Relaxed structures from a DFT study of AlH3 adsorbed on Cu(111)

They can include metastable forms and reference structures, such as a clean host or a free molecule. Learned potentials proposed many of the starting structures, and made any amorphous part.

A slab (AlCu64H3), relaxed in rev-vdW-DF2 with the first 32 atoms held:
68
Lattice="10.2041 0 0 -5.102 8.837 0 0 0 22.5" pbc="T T F"
Cu 1.276 0.736 6
Cu 3.826 0.736 6
Cu 6.378 0.736 6
Cu 8.929 0.736 6
Cu 0 2.946 6
Cu 2.551 2.946 6
Cu 5.102 2.946 6
Cu 7.653 2.946 6
Cu -1.276 5.155 6
Cu 1.275 5.155 6
Cu 3.826 5.155 6
Cu 6.378 5.155 6
Cu -2.551 7.364 6
Cu 0 7.364 6
Cu 2.551 7.364 6
Cu 5.102 7.364 6
Cu 0 0 8.083
Cu 2.551 0 8.083
Cu 5.102 0 8.083
Cu 7.653 0 8.083
Cu -1.276 2.209 8.083
Cu 1.275 2.209 8.083
Cu 3.826 2.209 8.083
Cu 6.378 2.209 8.083
Cu -2.551 4.418 8.083
Cu 0 4.418 8.083
Cu 2.551 4.418 8.083
Cu 5.102 4.418 8.083
Cu -3.827 6.628 8.083
Cu -1.276 6.628 8.083
Cu 1.276 6.628 8.083
Cu 3.826 6.628 8.083
Cu 2.519 1.495 10.146
Cu 5.066 1.493 10.143
Cu 7.614 1.493 10.147
Cu -1.312 3.703 10.149
Cu 1.245 3.703 10.148
Cu -0.036 5.916 10.136
Cu -3.857 8.127 10.132
Cu -1.315 8.12 10.146
Cu 1.243 8.118 10.146
Cu 3.789 8.118 10.127
Cu -0.036 1.486 10.152
Cu 3.79 3.715 10.165
Cu 6.341 3.718 10.165
Cu -2.601 5.908 10.162
Cu 2.528 5.906 10.16
Cu 5.066 5.891 10.192
Cu 1.231 0.772 12.212
Cu 3.779 0.76 12.21
Cu 6.332 0.759 12.21
Cu 8.883 0.767 12.209
Cu 5.055 2.938 12.186
Cu 7.625 2.95 12.2
Cu -0.043 2.964 12.214
Cu 2.487 2.952 12.203
Cu -1.291 5.182 12.195
Cu 1.199 5.179 12.194
Cu -2.595 7.415 12.204
Cu -0.046 7.396 12.203
Cu 2.506 7.414 12.209
Cu 5.058 7.442 12.171
Cu 3.715 5.165 12.281
Cu 6.396 5.163 12.289
H 3.662 4.938 13.898
H 6.439 4.941 13.907
Al 5.048 5.999 14.185
H 5.047 6.566 15.661

A slab (AlCu64H3), relaxed in rev-vdW-DF2 with the first 32 atoms held:
68
Lattice="10.2041 0 0 -5.102 8.837 0 0 0 22.5" pbc="T T F"
Cu 1.276 0.736 6
Cu 3.826 0.736 6
Cu 6.378 0.736 6
Cu 8.929 0.736 6
Cu 0 2.946 6
Cu 2.551 2.946 6
Cu 5.102 2.946 6
Cu 7.653 2.946 6
Cu -1.276 5.155 6
Cu 1.275 5.155 6
Cu 3.826 5.155 6
Cu 6.378 5.155 6
Cu -2.551 7.364 6
Cu 0 7.364 6
Cu 2.551 7.364 6
Cu 5.102 7.364 6
Cu 0 0 8.083
Cu 2.551 0 8.083
Cu 5.102 0 8.083
Cu 7.653 0 8.083
Cu -1.276 2.209 8.083
Cu 1.275 2.209 8.083
Cu 3.826 2.209 8.083
Cu 6.378 2.209 8.083
Cu -2.551 4.418 8.083
Cu 0 4.418 8.083
Cu 2.551 4.418 8.083
Cu 5.102 4.418 8.083
Cu -3.827 6.628 8.083
Cu -1.276 6.628 8.083
Cu 1.276 6.628 8.083
Cu 3.826 6.628 8.083
Cu 1.245 3.702 10.136
Cu -2.579 5.904 10.146
Cu -0.033 5.907 10.139
Cu 2.519 5.907 10.142
Cu 5.072 5.902 10.145
Cu -3.857 8.115 10.15
Cu -1.3 8.119 10.148
Cu 1.241 8.11 10.127
Cu 3.79 8.118 10.145
Cu -0.036 1.488 10.154
Cu 2.526 1.488 10.155
Cu 5.069 1.51 10.161
Cu 7.624 1.508 10.156
Cu -1.316 3.696 10.157
Cu 3.808 3.691 10.162
Cu 6.347 3.685 10.191
Cu 1.238 0.749 12.214
Cu 3.782 0.735 12.209
Cu 6.338 0.71 12.168
Cu 8.894 0.735 12.212
Cu -0.007 2.965 12.197
Cu 2.481 2.963 12.198
Cu -1.302 5.198 12.198
Cu 1.234 5.182 12.203
Cu 3.776 5.2 12.197
Cu 6.341 5.215 12.189
Cu -2.587 7.39 12.212
Cu -0.039 7.376 12.21
Cu 2.51 7.38 12.208
Cu 5.062 7.39 12.211
Cu 4.997 2.982 12.29
Cu 7.684 2.978 12.278
H 4.955 3.206 13.906
H 7.732 3.216 13.892
Al 6.349 2.147 14.182
H 6.358 1.605 15.667

A slab (AlCu64H3), relaxed in rev-vdW-DF2 with the first 32 atoms held:
68
Lattice="10.2041 0 0 -5.102 8.837 0 0 0 22.5" pbc="T T F"
Cu 1.276 0.736 6
Cu 3.826 0.736 6
Cu 6.378 0.736 6
Cu 8.929 0.736 6
Cu 0 2.946 6
Cu 2.551 2.946 6
Cu 5.102 2.946 6
Cu 7.653 2.946 6
Cu -1.276 5.155 6
Cu 1.275 5.155 6
Cu 3.826 5.155 6
Cu 6.378 5.155 6
Cu -2.551 7.364 6
Cu 0 7.364 6
Cu 2.551 7.364 6
Cu 5.102 7.364 6
Cu 0 0 8.083
Cu 2.551 0 8.083
Cu 5.102 0 8.083
Cu 7.653 0 8.083
Cu -1.276 2.209 8.083
Cu 1.275 2.209 8.083
Cu 3.826 2.209 8.083
Cu 6.378 2.209 8.083
Cu -2.551 4.418 8.083
Cu 0 4.418 8.083
Cu 2.551 4.418 8.083
Cu 5.102 4.418 8.083
Cu -3.827 6.628 8.083
Cu -1.276 6.628 8.083
Cu 1.276 6.628 8.083
Cu 3.826 6.628 8.083
Cu 2.514 1.49 10.126
Cu 5.067 1.492 10.141
Cu 7.615 1.492 10.149
Cu 1.239 3.7 10.148
Cu -2.584 5.916 10.128
Cu 3.794 8.123 10.142
Cu -0.029 1.488 10.154
Cu -1.317 3.707 10.16
Cu 3.794 3.694 10.155
Cu 6.346 3.712 10.163
Cu -0.045 5.922 10.183
Cu 2.515 5.911 10.15
Cu 5.083 5.908 10.161
Cu -3.846 8.114 10.152
Cu -1.297 8.098 10.169
Cu 1.231 8.118 10.163
Cu 1.234 0.761 12.236
Cu 3.756 0.8 12.175
Cu 6.325 0.785 12.214
Cu 8.884 0.765 12.211
Cu 7.602 2.95 12.215
Cu -0.046 2.966 12.211
Cu 2.502 2.973 12.214
Cu 5.05 2.974 12.216
Cu 1.246 5.15 12.203
Cu -1.35 5.161 12.241
Cu 3.793 5.172 12.215
Cu 2.546 7.386 12.199
Cu 5.038 7.402 12.206
Cu 6.323 5.171 12.259
Cu -2.63 7.393 12.265
Cu 0.039 7.366 12.287
H -2.632 5.952 13.202
H 0.2 7.241 13.905
Al -1.245 8.265 14.145
H -1.492 8.416 15.702

A slab (AlCu64H3), relaxed in rev-vdW-DF2 with the first 32 atoms held:
68
Lattice="10.2041 0 0 -5.102 8.837 0 0 0 22.5" pbc="T T F"
Cu 1.276 0.736 6
Cu 3.826 0.736 6
Cu 6.378 0.736 6
Cu 8.929 0.736 6
Cu 0 2.946 6
Cu 2.551 2.946 6
Cu 5.102 2.946 6
Cu 7.653 2.946 6
Cu -1.276 5.155 6
Cu 1.275 5.155 6
Cu 3.826 5.155 6
Cu 6.378 5.155 6
Cu -2.551 7.364 6
Cu 0 7.364 6
Cu 2.551 7.364 6
Cu 5.102 7.364 6
Cu 0 0 8.083
Cu 2.551 0 8.083
Cu 5.102 0 8.083
Cu 7.653 0 8.083
Cu -1.276 2.209 8.083
Cu 1.275 2.209 8.083
Cu 3.826 2.209 8.083
Cu 6.378 2.209 8.083
Cu -2.551 4.418 8.083
Cu 0 4.418 8.083
Cu 2.551 4.418 8.083
Cu 5.102 4.418 8.083
Cu -3.827 6.628 8.083
Cu -1.276 6.628 8.083
Cu 1.276 6.628 8.083
Cu 3.826 6.628 8.083
Cu 5.062 1.51 10.146
Cu 1.245 3.704 10.141
Cu 3.802 3.694 10.141
Cu -0.036 5.909 10.142
Cu 5.07 5.905 10.141
Cu 1.234 8.116 10.136
Cu 3.787 8.118 10.147
Cu -0.041 1.489 10.163
Cu 2.522 1.486 10.158
Cu 7.621 1.507 10.158
Cu -1.313 3.7 10.158
Cu 6.36 3.691 10.17
Cu -2.6 5.902 10.175
Cu 2.534 5.902 10.163
Cu -3.859 8.118 10.153
Cu -1.303 8.123 10.155
Cu 6.301 0.722 12.181
Cu 8.879 0.735 12.225
Cu 1.235 0.752 12.224
Cu 3.777 0.756 12.23
Cu -0.001 2.97 12.203
Cu 2.489 2.96 12.2
Cu -1.31 5.207 12.207
Cu 1.232 5.183 12.21
Cu -2.599 7.394 12.218
Cu -0.052 7.378 12.214
Cu 2.497 7.388 12.215
Cu 5.053 7.404 12.204
Cu 5.026 2.957 12.27
Cu 7.701 2.989 12.268
Cu 3.772 5.185 12.254
Cu 6.314 5.201 12.254
H 5.028 4.411 13.196
H 7.88 3.15 13.881
Al 6.451 2.105 14.145
H 6.207 1.985 15.706
